Relaxed crystal structures

MgAuGa2 (P63/mmc), relaxed in r2SCAN:
{"group": "P6_3/mmc", "cell": {"a": 4.292, "c": 9.185}, "sites": [["Au", "2a", 0, 0, 0], ["Mg", "2c", "1/3", "2/3", 0.25], ["Ga", "4f", "1/3", "2/3", 0.599]]}

MgAuGa2 (P63mc), relaxed in r2SCAN:
{"group": "P6_3mc", "cell": {"a": 4.535, "c": 8.294}, "sites": [["Au", "2b", "1/3", "2/3", 0.25], ["Ga", "2a", 0, 0, 0.2883], ["Mg", "2b", "1/3", "2/3", 0.5885], ["Ga", "2b", "1/3", "2/3", 0.9301]]}

Au2InGa3 (Pn-3m), relaxed in r2SCAN:
{"group": "Pn-3m", "origin": 1, "cell": {"a": 6.248}, "sites": [["In", "2a", 0, 0, 0], ["Au", "4b", 0.25, 0.25, 0.25], ["Ga", "6d", 0, 0.5, 0.5]]}

MgAu2Ga2Sn (P42/nnm), relaxed in r2SCAN:
{"group": "P4_2/nnm", "origin": 1, "cell": {"a": 6.305, "c": 6.255}, "sites": [["Mg", "2a", 0, 0, 0], ["Sn", "2b", 0, 0, 0.5], ["Ga", "4c", 0, 0.5, 0], ["Au", "4e", 0.25, 0.25, 0.25]]}

Au2Ga3Sn (Pn-3m), relaxed in r2SCAN:
{"group": "Pn-3m", "origin": 1, "cell": {"a": 6.282}, "sites": [["Sn", "2a", 0, 0, 0], ["Au", "4b", 0.25, 0.25, 0.25], ["Ga", "6d", 0, 0.5, 0.5]]}
